Relaxed structures from a DFT study of interstitial Cu at the perfect screw dislocation in Si (Fd-3m)

They can include metastable forms and reference structures, such as a clean host or a free molecule. Learned potentials proposed many of the starting structures, and made any amorphous part.

The defect in the dipole's cell (CuSi576, charge +1), relaxed in r2SCAN:
577
Lattice="20.3435 -18.8596 1.9249 19.8426 18.8596 -1.9245 0 0 15.3992" pbc="T T T"
Si 28.891 9.816 -0.958
Si 13.286 8.965 -0.688
Si 26.656 9.078 -0.736
Si 13.28 6.61 -0.626
Si 15.505 9.773 -0.552
Si 24.412 13.011 -0.575
Si 17.762 5.879 -0.462
Si 24.439 5.931 -0.533
Si 19.98 6.687 -0.452
Si 19.973 9.043 -0.494
Si 22.195 9.847 -0.536
Si 15.506 12.131 -0.519
Si 22.189 12.205 -0.485
Si 17.724 12.935 -0.444
Si 17.788 3.526 -0.323
Si 17.703 15.289 -0.313
Si 19.913 16.106 -0.292
Si 13.568 -0.452 0.047
Si 15.731 0.366 -0.031
Si 39.063 0.387 0.008
Si 19.851 18.457 -0.046
Si 5.596 0.441 0.08
Si 28.793 0.544 0.263
Si 24.625 -3.501 0.375
Si 13.502 -2.811 0.358
Si 5.486 2.785 0.358
Si 34.527 3.471 0.386
Si 26.885 -2.67 0.478
Si 32.308 2.649 0.506
Si 11.317 -3.701 0.642
Si 7.718 3.508 0.607
Si 11.306 -6.02 0.717
Si 7.711 5.882 0.704
Si 29.151 -6.678 0.844
Si 30.016 6.672 0.843
Si 30.021 9.031 0.918
Si 9.054 -6.685 1.042
Si 9.929 9.012 0.973
Si 9.926 6.649 1.051
Si 31.364 -5.904 1.188
Si 27.755 3.692 1.24
Si 27.762 6.011 1.168
Si 12.163 9.759 1.193
Si 25.546 9.851 1.238
Si 31.358 -3.529 1.284
Si 12.203 2.678 1.349
Si 14.409 5.846 1.346
Si 25.545 12.216 1.3
Si 6.763 -2.664 1.377
Si 16.631 6.647 1.438
Si 23.323 6.71 1.402
Si 16.626 9.004 1.39
Si 23.318 9.068 1.371
Si 18.846 9.809 1.431
Si 14.383 12.913 1.394
Si 4.545 -3.486 1.5
Si 33.588 -2.801 1.533
Si 25.568 2.812 1.53
Si 14.423 3.488 1.491
Si 21.102 5.91 1.48
Si 18.839 12.164 1.475
Si 21.057 12.969 1.464
Si 10.284 -0.549 1.601
Si 18.912 2.74 1.636
Si 21.122 3.554 1.611
Si 21.029 15.323 1.604
Si 33.476 -0.457 1.807
Si 25.496 0.436 1.798
Si 23.31 -0.361 1.895
Si 2.198 0.417 1.906
Si 12.403 0.354 1.881
Si 18.982 0.39 1.901
Si 35.701 0.361 1.908
Si 16.776 -0.43 1.952
Si 6.675 -0.339 2.027
Si 19.158 -16.121 2.179
Si 21.369 -15.306 2.201
Si 21.214 -3.568 2.217
Si 16.826 -2.782 2.185
Si 23.403 -2.724 2.228
Si 21.348 -12.951 2.332
Si 19.078 -6.707 2.338
Si 14.615 -3.589 2.289
Si 35.656 2.704 2.262
Si 4.362 3.574 2.284
Si 16.881 -12.222 2.371
Si 23.566 -12.15 2.408
Si 16.872 -9.864 2.422
Si 23.565 -9.792 2.44
Si 19.094 -9.063 2.381
Si 14.63 -5.944 2.419
Si 21.301 -5.916 2.351
Si 14.657 -13.026 2.461
Si 25.795 -6.635 2.514
Si 10.153 -2.773 2.51
Cu 25.698 -2.145 2.482
Si 12.414 -9.09 2.62
Si 25.786 -8.99 2.578
Si 12.415 -6.742 2.629
Si 28.061 -3.506 2.61
Si 31.155 3.479 2.551
Si 28.029 -5.875 2.706
Si 8.813 2.868 2.654
Si 31.15 5.845 2.692
Si 28.81 0.56 2.781
Si 8.71 0.562 2.93
Si 28.893 9.83 2.898
Si 7.934 -5.866 3.034
Si 11.06 5.848 3.044
Si 32.513 -6.75 3.11
Si 28.905 2.867 3.079
Si 26.662 9.076 3.143
Si 7.946 -3.497 3.153
Si 30.264 -2.756 3.229
Si 11.061 3.482 3.183
Si 13.284 6.635 3.231
Si 26.662 6.719 3.155
Si 13.279 8.997 3.168
Si 24.439 5.936 3.325
Si 15.505 9.782 3.299
Si 22.192 9.84 3.311
Si 15.499 12.138 3.331
Si 24.409 13 3.263
Si 34.716 -3.591 3.45
Si 17.756 5.872 3.386
Si 19.975 6.681 3.395
Si 19.97 9.037 3.354
Si 22.187 12.197 3.362
Si 17.718 12.942 3.407
Si 3.395 -2.717 3.482
Si 15.562 2.7 3.473
Si 17.777 3.516 3.523
Si 24.452 3.58 3.455
Si 17.695 15.298 3.541
Si 36.927 -2.784 3.552
Si 22.241 2.774 3.557
Si 19.906 16.109 3.563
Si 26.801 -0.347 3.735
Si 3.241 -0.377 3.82
Si 36.875 -0.431 3.782
Si 15.602 0.358 3.828
Si 22.284 0.424 3.826
Si 39.082 0.385 3.833
Si 19.832 18.459 3.829
Si 13.378 -0.459 3.929
Si 20.095 -0.399 3.853
Si 5.406 0.436 3.898
Si 32.502 0.361 3.854
Si 22.495 -16.093 4.1
Si 18.032 -15.345 4.137
Si 17.938 -3.572 4.128
Si 20.145 -2.748 4.12
Si 30.381 -0.539 4.138
Si 13.488 -2.803 4.207
Si 5.473 2.795 4.209
Si 34.521 3.489 4.249
Si 18.006 -12.988 4.275
Si 24.688 -12.932 4.335
Si 20.227 -12.182 4.267
Si 20.219 -9.825 4.309
Si 15.751 -6.728 4.332
Si 22.435 -6.665 4.304
Si 17.969 -5.926 4.258
Si 24.649 -3.513 4.287
Si 13.538 -12.244 4.432
Si 15.755 -9.085 4.363
Si 22.443 -9.024 4.352
Si 24.665 -5.873 4.396
Si 32.299 2.684 4.388
Si 26.911 -12.152 4.507
Si 13.537 -9.89 4.499
Si 26.912 -9.797 4.521
Si 11.257 -3.526 4.457
Si 26.927 -2.712 4.471
Si 7.658 3.684 4.494
Si 11.265 -5.901 4.553
Si 7.67 6.003 4.57
Si 29.155 -6.69 4.698
Si 30.02 6.652 4.684
Si 29.142 -9.049 4.767
Si 9.932 9.023 4.825
Si 30.019 9.015 4.762
Si 9.05 -6.667 4.9
Si 9.923 6.665 4.896
Si 31.405 -6.022 5.021
Si 27.804 5.886 5.03
Si 31.418 -3.703 5.098
Si 27.813 3.51 5.127
Si 12.16 9.776 5.07
Si 25.531 9.875 5.086
Si 6.772 -2.696 5.197
Si 12.213 2.648 5.226
Si 14.409 5.833 5.193
Si 16.627 9.001 5.238
Si 23.313 9.069 5.222
Si 25.531 12.228 5.153
Si 4.551 -3.502 5.337
Si 14.432 3.47 5.345
Si 21.095 5.911 5.328
Si 16.63 6.643 5.288
Si 23.314 6.712 5.253
Si 18.849 9.808 5.279
Si 18.843 12.165 5.321
Si 14.385 12.915 5.254
Si 21.063 12.973 5.311
Si 33.602 -2.809 5.379
Si 25.583 2.785 5.376
Si 21.04 15.33 5.449
Si 8.69 0.532 5.451
Si 18.904 2.74 5.481
Si 21.114 3.556 5.459
Si 33.664 -0.451 5.688
Si 6.571 -0.372 5.731
Si 18.964 0.388 5.728
Si 25.673 0.438 5.66
Si 16.775 -0.434 5.755
Si 23.451 -0.368 5.753
Si 2.196 0.415 5.805
Si 35.83 0.363 5.766
Si 12.3 0.323 5.875
Si 19.165 -16.125 6.023
Si 21.377 -15.315 6.046
Si 16.818 -2.783 6.029
Si 14.609 -3.595 6.135
Si 21.285 -3.534 6.066
Si 23.496 -2.702 6.124
Si 35.676 2.703 6.104
Si 4.358 3.572 6.14
Si 21.353 -12.959 6.18
Si 16.883 -12.212 6.224
Si 19.098 -9.052 6.233
Si 19.09 -6.696 6.192
Si 21.311 -5.89 6.204
Si 14.661 -13.014 6.322
Si 23.572 -12.158 6.258
Si 16.876 -9.855 6.275
Si 23.565 -9.803 6.292
Si 14.629 -5.949 6.26
Si 12.407 -9.09 6.442
Si 25.792 -9.025 6.425
Si 12.406 -6.733 6.43
Si 25.786 -6.663 6.367
Si 8.822 2.754 6.361
Si 31.126 3.484 6.432
Si 28.053 -3.542 6.499
Si 10.163 -2.883 6.503
Si 28.018 -5.901 6.562
Si 31.136 5.853 6.551
Si 30.362 -0.575 6.661
Si 28.89 9.815 6.741
Si 10.266 -0.577 6.78
Si 7.918 -5.862 6.892
Si 11.043 5.844 6.886
Si 32.507 -6.728 7.009
Si 7.915 -3.496 7.032
Si 30.29 -2.881 6.953
Si 11.029 3.477 7.004
Si 26.653 6.727 6.955
Si 13.286 8.965 7.011
Si 26.656 9.076 6.963
Si 28.918 2.76 7.074
Si 13.279 6.61 7.074
Si 15.505 9.773 7.148
Si 24.412 13.011 7.124
Si 17.762 5.879 7.238
Si 24.439 5.928 7.163
Si 19.98 6.687 7.247
Si 19.973 9.043 7.205
Si 22.194 9.848 7.162
Si 15.506 12.131 7.181
Si 22.189 12.206 7.214
Si 34.712 -3.592 7.305
Si 3.414 -2.719 7.323
Si 15.579 2.708 7.331
Si 24.45 3.571 7.294
Si 17.723 12.935 7.255
Si 36.921 -2.782 7.412
Si 22.236 2.771 7.398
Si 17.788 3.525 7.377
Si 17.702 15.29 7.387
Si 19.913 16.106 7.408
Si 32.398 0.326 7.561
Si 22.28 0.419 7.632
Si 13.568 -0.453 7.747
Si 3.371 -0.376 7.678
Si 20.076 -0.402 7.681
Si 26.669 -0.37 7.701
Si 36.873 -0.432 7.68
Si 15.732 0.366 7.669
Si 39.063 0.387 7.708
Si 19.851 18.457 7.654
Si 5.596 0.441 7.779
Si 22.489 -16.092 7.961
Si 18.043 -15.338 7.982
Si 17.94 -3.565 7.972
Si 20.151 -2.751 7.952
Si 28.785 0.537 7.983
Si 18.013 -12.985 8.122
Si 20.231 -12.18 8.112
Si 17.964 -5.921 8.106
Si 24.642 -3.507 8.1
Si 13.501 -2.811 8.059
Si 5.486 2.785 8.057
Si 34.528 3.472 8.086
Si 24.69 -12.932 8.195
Si 20.222 -9.825 8.156
Si 15.751 -9.082 8.214
Si 22.443 -9.022 8.199
Si 15.744 -6.725 8.182
Si 22.436 -6.666 8.151
Si 24.657 -5.865 8.245
Si 32.309 2.651 8.208
Si 13.526 -12.229 8.285
Si 13.523 -9.865 8.347
Si 11.317 -3.702 8.342
Si 26.858 -2.69 8.267
Si 7.718 3.507 8.308
Si 26.905 -12.133 8.406
Si 26.91 -9.783 8.401
Si 11.306 -6.021 8.416
Si 7.711 5.882 8.405
Si 30.016 6.673 8.542
Si 29.148 -9.047 8.625
Si 29.154 -6.685 8.555
Si 30.022 9.031 8.618
Si 9.054 -6.685 8.741
Si 9.93 9.009 8.675
Si 9.927 6.647 8.752
Si 31.366 -5.906 8.89
Si 27.752 3.689 8.94
Si 27.764 6.008 8.867
Si 12.164 9.758 8.894
Si 25.546 9.851 8.936
Si 31.37 -3.532 8.996
Si 12.203 2.678 9.048
Si 14.409 5.846 9.046
Si 25.545 12.216 8.999
Si 6.763 -2.664 9.077
Si 16.631 6.647 9.138
Si 23.322 6.712 9.098
Si 16.626 9.004 9.089
Si 23.318 9.068 9.069
Si 18.846 9.809 9.13
Si 14.384 12.912 9.095
Si 4.544 -3.486 9.199
Si 33.596 -2.801 9.237
Si 25.567 2.799 9.224
Si 14.423 3.488 9.191
Si 21.103 5.909 9.178
Si 18.839 12.164 9.175
Si 21.057 12.969 9.164
Si 10.284 -0.549 9.3
Si 18.913 2.739 9.335
Si 21.123 3.553 9.309
Si 21.029 15.323 9.304
Si 33.478 -0.457 9.507
Si 25.496 0.44 9.528
Si 23.333 -0.38 9.61
Si 2.198 0.417 9.605
Si 12.403 0.354 9.581
Si 18.983 0.389 9.6
Si 35.702 0.362 9.608
Si 16.778 -0.43 9.652
Si 6.675 -0.339 9.726
Si 19.158 -16.121 9.878
Si 21.369 -15.306 9.9
Si 21.275 -3.541 9.909
Si 16.829 -2.783 9.884
Si 21.347 -12.951 10.032
Si 19.086 -6.701 10.038
Si 21.304 -5.895 10.049
Si 14.618 -3.589 9.988
Si 23.483 -2.721 9.955
Si 35.658 2.705 9.962
Si 4.361 3.574 9.984
Si 16.882 -12.22 10.071
Si 23.566 -12.149 10.108
Si 16.874 -9.862 10.122
Si 23.565 -9.792 10.141
Si 19.096 -9.058 10.08
Si 14.631 -5.943 10.118
Si 14.658 -13.024 10.161
Si 25.791 -6.63 10.217
Si 10.153 -2.773 10.209
Si 12.414 -9.089 10.32
Si 25.785 -8.985 10.279
Si 12.416 -6.741 10.328
Si 28.047 -3.5 10.297
Si 31.156 3.484 10.252
Si 28.028 -5.868 10.408
Si 8.813 2.867 10.354
Si 31.153 5.849 10.391
Si 28.807 0.564 10.501
Si 8.71 0.561 10.63
Si 28.893 9.831 10.597
Si 7.934 -5.866 10.733
Si 11.06 5.847 10.745
Si 32.514 -6.751 10.812
Si 28.909 2.871 10.777
Si 26.663 9.078 10.841
Si 7.946 -3.497 10.853
Si 30.254 -2.77 10.93
Si 11.061 3.481 10.883
Si 13.284 6.634 10.931
Si 26.662 6.721 10.852
Si 13.28 8.997 10.868
Si 24.438 5.941 11.021
Si 15.506 9.781 10.999
Si 22.192 9.839 11.01
Si 15.5 12.137 11.032
Si 24.409 13 10.963
Si 24.451 3.589 11.142
Si 17.756 5.872 11.085
Si 19.975 6.682 11.092
Si 19.97 9.037 11.052
Si 22.188 12.196 11.061
Si 17.718 12.942 11.108
Si 34.719 -3.592 11.153
Si 3.395 -2.717 11.181
Si 15.562 2.7 11.172
Si 17.777 3.515 11.222
Si 17.696 15.298 11.242
Si 36.929 -2.784 11.254
Si 22.242 2.777 11.254
Si 19.907 16.109 11.264
Si 26.772 -0.339 11.395
Si 3.241 -0.377 11.52
Si 36.876 -0.43 11.482
Si 15.602 0.358 11.526
Si 22.282 0.427 11.516
Si 39.083 0.386 11.533
Si 19.832 18.459 11.529
Si 13.378 -0.459 11.628
Si 20.096 -0.399 11.553
Si 5.406 0.436 11.598
Si 32.503 0.359 11.553
Si 22.495 -16.093 11.799
Si 18.032 -15.344 11.837
Si 17.948 -3.569 11.824
Si 20.157 -2.75 11.801
Si 30.385 -0.546 11.828
Si 24.635 -3.488 11.94
Si 13.489 -2.803 11.906
Si 5.473 2.795 11.909
Si 34.522 3.489 11.948
Si 18.007 -12.988 11.975
Si 24.688 -12.932 12.035
Si 20.227 -12.18 11.966
Si 20.22 -9.823 12.007
Si 15.754 -6.726 12.031
Si 22.437 -6.66 11.998
Si 17.972 -5.924 11.956
Si 13.54 -12.241 12.132
Si 15.757 -9.083 12.063
Si 22.442 -9.019 12.05
Si 24.658 -5.85 12.095
Si 26.852 -2.662 12.062
Si 32.3 2.683 12.085
Si 26.91 -12.151 12.207
Si 13.539 -9.888 12.198
Si 26.911 -9.795 12.22
Si 11.257 -3.526 12.156
Si 7.658 3.684 12.194
Si 11.265 -5.9 12.252
Si 7.671 6.003 12.269
Si 29.153 -6.692 12.393
Si 30.021 6.656 12.383
Si 29.142 -9.05 12.468
Si 9.932 9.023 12.524
Si 30.02 9.018 12.461
Si 9.05 -6.666 12.6
Si 9.923 6.665 12.596
Si 31.403 -6.024 12.721
Si 27.805 5.892 12.729
Si 31.417 -3.705 12.795
Si 27.814 3.519 12.821
Si 12.16 9.776 12.77
Si 25.531 9.875 12.785
Si 6.772 -2.696 12.897
Si 12.213 2.648 12.926
Si 14.409 5.833 12.893
Si 16.628 9.001 12.938
Si 23.313 9.069 12.922
Si 25.531 12.228 12.852
Si 4.551 -3.503 13.036
Si 14.432 3.47 13.044
Si 21.094 5.915 13.027
Si 16.631 6.642 12.988
Si 23.314 6.712 12.952
Si 18.849 9.807 12.979
Si 18.844 12.165 13.021
Si 14.385 12.914 12.954
Si 21.064 12.973 13.011
Si 33.601 -2.81 13.08
Si 25.579 2.807 13.065
Si 21.041 15.329 13.149
Si 8.69 0.531 13.151
Si 18.904 2.741 13.18
Si 21.113 3.562 13.153
Si 25.68 0.467 13.318
Si 33.667 -0.451 13.387
Si 6.571 -0.372 13.431
Si 23.458 -0.354 13.442
Si 18.961 0.389 13.423
Si 16.773 -0.433 13.454
Si 2.196 0.415 13.504
Si 35.832 0.363 13.466
Si 12.3 0.323 13.575
Si 19.166 -16.124 13.723
Si 21.378 -15.314 13.746
Si 16.82 -2.783 13.723
Si 14.611 -3.594 13.833
Si 21.284 -3.529 13.76
Si 23.493 -2.692 13.794
Si 35.677 2.703 13.803
Si 4.358 3.573 13.839
Si 21.353 -12.958 13.879
Si 16.884 -12.211 13.924
Si 19.099 -9.05 13.932
Si 19.092 -6.694 13.89
Si 21.312 -5.886 13.899
Si 14.662 -13.013 14.021
Si 23.572 -12.157 13.957
Si 16.877 -9.854 13.974
Si 23.565 -9.8 13.988
Si 14.63 -5.948 13.959
Si 12.408 -9.088 14.142
Si 25.791 -9.018 14.123
Si 12.407 -6.731 14.13
Si 25.784 -6.655 14.058
Si 28.036 -3.53 14.079
Si 8.822 2.754 14.06
Si 31.129 3.488 14.129
Si 28.013 -5.89 14.25
Si 10.163 -2.883 14.202
Si 31.137 5.856 14.249
Si 30.367 -0.577 14.346
Si 10.266 -0.577 14.48
Si 7.918 -5.861 14.592
Si 30.267 -2.881 14.637
Si 11.043 5.844 14.586
Si 32.507 -6.729 14.708
Si 7.915 -3.496 14.732
Si 11.029 3.477 14.704
Si 26.653 6.729 14.654
Si 28.92 2.77 14.768
Si 34.711 -3.592 15.005
Si 3.415 -2.719 15.023
Si 15.579 2.708 15.031
Si 24.448 3.574 14.99
Si 36.921 -2.782 15.113
Si 22.232 2.783 15.094
Si 26.673 -0.34 15.348
Si 32.398 0.324 15.258
Si 22.272 0.433 15.308
Si 3.371 -0.376 15.378
Si 20.071 -0.397 15.379
Si 36.874 -0.432 15.381
Si 20.143 -2.748 15.64
Si 22.489 -16.091 15.66
Si 18.043 -15.337 15.681
Si 17.933 -3.566 15.671
Si 18.014 -12.984 15.822
Si 20.233 -12.179 15.811
Si 22.438 -6.662 15.846
Si 17.963 -5.922 15.804
Si 24.69 -12.931 15.894
Si 20.223 -9.822 15.855
Si 15.751 -9.082 15.913
Si 22.446 -9.02 15.898
Si 15.743 -6.725 15.882
Si 24.664 -5.864 15.947
Si 13.527 -12.228 15.985
Si 13.523 -9.864 16.046
Si 26.905 -12.132 16.105
Si 26.91 -9.782 16.096
Si 29.146 -9.041 16.32
